Relaxed structures: RaSrBr4

One point defect at a time was put into RaSrBr4: Ra vacancy; Sr interstitial; Ra interstitial. The perfect cell has 24 atoms. Its lattice was held, and the atoms relaxed.

RaSrBr4 (R-3m), relaxed in PBEsol (VASP):
{"group": "R-3m", "cell": {"a": 5.35, "c": 26.019}, "sites": [["Br", "6c", 0, 0, 0.1299], ["Br", "6c", 0, 0, 0.3799], ["Ra", "3a", 0, 0, 0], ["Sr", "3b", 0, 0, 0.5]]}

A neutral Ra vacancy in RaSrBr4 (R-3m), 24-atom cell, spin-polarized, relaxed in r2SCAN (VASP):
{"group": "R-3m", "cell": {"a": 10.867, "c": 26.377}, "sites": [["Br", "6c", 0, 0, 0.1337], ["Br", "6c", 0, 0, 0.3815], ["Br", "18h", 0.0011, 0.5006, 0.1315], ["Br", "18h", 0.0019, 0.5009, 0.3822], ["Ra", "9e", 0, 0.5, 0], ["Sr", "3b", 0, 0, 0.5], ["Sr", "9d", 0, 0.5, 0.5]]}

A neutral Ra vacancy in RaSrBr4 (R-3m), 24-atom cell, spin-polarized, relaxed in PBEsol (VASP) (doubtful):
{"group": "R-3m", "cell": {"a": 10.701, "c": 26.019}, "sites": [["Br", "6c", 0, 0, 0.1342], ["Br", "6c", 0, 0, 0.3814], ["Br", "18h", 0.0025, 0.5012, 0.3819], ["Br", "18h", 0.0027, 0.5013, 0.1315], ["Ra", "9e", 0, 0.5, 0], ["Sr", "3b", 0, 0, 0.5], ["Sr", "9d", 0, 0.5, 0.5]]}

A neutral Sr interstitial in RaSrBr4 (R-3m), 24-atom cell, spin-polarized, relaxed in r2SCAN (VASP):
{"group": "R3m", "cell": {"a": 10.867, "c": 26.377}, "sites": [["Br", "3a", 0, 0, 0.1264], ["Br", "3a", 0, 0, 0.3701], ["Br", "3a", 0, 0, 0.6312], ["Br", "3a", 0, 0, 0.8864], ["Br", "9b", 0.0076, 0.5038, 0.119], ["Br", "9b", 0.0079, 0.5039, 0.88], ["Br", "9b", 0.1701, 0.3401, 0.7009], ["Br", "9b", 0.174, 0.3481, 0.9612], ["Ra", "3a", 0, 0, 0.5025], ["Ra", "9b", 0.0149, 0.5075, 0.4963], ["Sr", "3a", 0, 0, 0.004], ["Sr", "3a", 0, 0, 0.2505], ["Sr", "9b", 0.1711, 0.3422, 0.3346]]}

A neutral Sr interstitial in RaSrBr4 (R-3m), 24-atom cell, spin-polarized, relaxed in PBEsol (VASP):
{"group": "R3m", "cell": {"a": 10.701, "c": 26.019}, "sites": [["Br", "3a", 0, 0, 0.1272], ["Br", "3a", 0, 0, 0.3702], ["Br", "3a", 0, 0, 0.6312], ["Br", "3a", 0, 0, 0.8866], ["Br", "9b", 0.0087, 0.5043, 0.1191], ["Br", "9b", 0.009, 0.5045, 0.8798], ["Br", "9b", 0.17, 0.3401, 0.701], ["Br", "9b", 0.174, 0.348, 0.9607], ["Ra", "3a", 0, 0, 0.5029], ["Ra", "9b", 0.0159, 0.5079, 0.4961], ["Sr", "3a", 0, 0, 0.0044], ["Sr", "3a", 0, 0, 0.2507], ["Sr", "9b", 0.1711, 0.3421, 0.3345]]}

A neutral Ra interstitial in RaSrBr4 (R-3m), 24-atom cell, spin-polarized, relaxed in r2SCAN (VASP):
{"group": "R3m", "cell": {"a": 10.867, "c": 26.377}, "sites": [["Br", "3a", 0, 0, 0.1212], ["Br", "3a", 0, 0, 0.3747], ["Br", "3a", 0, 0, 0.6307], ["Br", "3a", 0, 0, 0.8824], ["Br", "9b", 0.0002, 0.5001, 0.6297], ["Br", "9b", 0.0023, 0.5011, 0.1194], ["Br", "9b", 0.1681, 0.3362, 0.702], ["Br", "9b", 0.1684, 0.3368, 0.2124], ["Ra", "3a", 0, 0, 0.2514], ["Ra", "3a", 0, 0, 0.501], ["Ra", "9b", 0.0115, 0.5057, 0.4966], ["Sr", "3a", 0, 0, 0.001], ["Sr", "9b", 0.1721, 0.3442, 0.3348]]}

A neutral Ra interstitial in RaSrBr4 (R-3m), 24-atom cell, spin-polarized, relaxed in PBEsol (VASP):
{"group": "R3m", "cell": {"a": 10.701, "c": 26.019}, "sites": [["Br", "3a", 0, 0, 0.1223], ["Br", "3a", 0, 0, 0.3744], ["Br", "3a", 0, 0, 0.6307], ["Br", "3a", 0, 0, 0.8824], ["Br", "9b", 0.003, 0.5015, 0.1194], ["Br", "9b", 0.1673, 0.3346, 0.9626], ["Br", "9b", 0.1676, 0.3352, 0.2123], ["Br", "9b", 0.1682, 0.3364, 0.702], ["Ra", "3a", 0, 0, 0.2514], ["Ra", "3a", 0, 0, 0.5014], ["Ra", "9b", 0.0125, 0.5063, 0.4962], ["Sr", "3a", 0, 0, 0.0013], ["Sr", "9b", 0.1725, 0.345, 0.3351]]}
